Relaxed crystal structures

Cs2LiGdCl6 (Fm-3m), relaxed in PBE:
{"group": "Fm-3m", "cell": {"a": 10.67}, "sites": [["Cs", "8c", 0.25, 0.25, 0.25], ["Li", "4b", 0.5, 0.5, 0.5], ["Gd", "4a", 0, 0, 0], ["Cl", "24e", 0.2511, 0, 0]]}

Cs2LiGdBr6 (Fm-3m), relaxed in PBE:
{"group": "Fm-3m", "cell": {"a": 11.257}, "sites": [["Cs", "8c", 0.25, 0.25, 0.25], ["Li", "4b", 0.5, 0.5, 0.5], ["Gd", "4a", 0, 0, 0], ["Br", "24e", 0.2514, 0, 0]]}

Cs2LiGdI6 (Fm-3m), relaxed in PBE:
{"group": "Fm-3m", "cell": {"a": 12.144}, "sites": [["Cs", "8c", 0.25, 0.25, 0.25], ["Li", "4b", 0.5, 0.5, 0.5], ["Gd", "4a", 0, 0, 0], ["I", "24e", 0.2516, 0, 0]]}

Li3GdBr6 (C2/m), relaxed in PBE:
{"group": "C2/m", "cell": {"a": 6.948, "b": 12.176, "c": 6.953, "beta": 109.19}, "sites": [["Gd", "2a", 0, 0, 0], ["Li", "4g", 0, 0.3451, 0], ["Li", "2d", 0, 0.5, 0.5], ["Br", "4i", 0.7412, 0, 0.2437], ["Br", "8j", 0.2632, 0.1621, 0.2394]]}

Cs2LiGdI6 (P63mc), relaxed in PBE:
{"group": "P6_3mc", "cell": {"a": 8.571, "c": 14.295}, "sites": [["Cs", "2a", 0, 0, 0], ["Cs", "2b", "1/3", "2/3", 0.2415], ["Gd", "2b", "1/3", "2/3", 0.611], ["Li", "2b", "1/3", "2/3", 0.8646], ["I", "6c", 0.502, 0.498, 0.49], ["I", "6c", 0.1696, 0.8304, 0.7417]]}

Cs2LiGdI6 (P63mc), relaxed in PBE:
{"group": "P6_3mc", "cell": {"a": 8.57, "c": 16.144}, "sites": [["Cs", "2a", 0, 0, 0], ["Cs", "2b", "1/3", "2/3", 0.2608], ["Gd", "2b", "1/3", "2/3", 0.6665], ["Li", "2a", 0, 0, 0.754], ["I", "6c", 0.5014, 0.4986, 0.5655], ["I", "6c", 0.1712, 0.8288, 0.7957]]}

CsLi2GdI6 (R-3), relaxed in PBE:
{"group": "R-3", "cell": {"a": 7.606, "c": 28.062}, "sites": [["Gd", "3a", 0, 0, 0], ["Cs", "3b", 0, 0, 0.5], ["Li", "6c", 0, 0, 0.3319], ["I", "18f", 0.3367, 0.3339, 0.0609]]}

Cs2LiGdI6 (R-3m), relaxed in PBE:
{"group": "R-3m", "cell": {"a": 8.561, "c": 42.968}, "sites": [["Gd", "3a", 0, 0, 0], ["Gd", "3b", 0, 0, 0.5], ["Li", "6c", 0, 0, 0.0837], ["Cs", "6c", 0, 0, 0.2052], ["Cs", "6c", 0, 0, 0.3771], ["I", "18h", 0.1657, 0.8343, 0.1254], ["I", "18h", 0.8356, 0.1644, 0.0429]]}
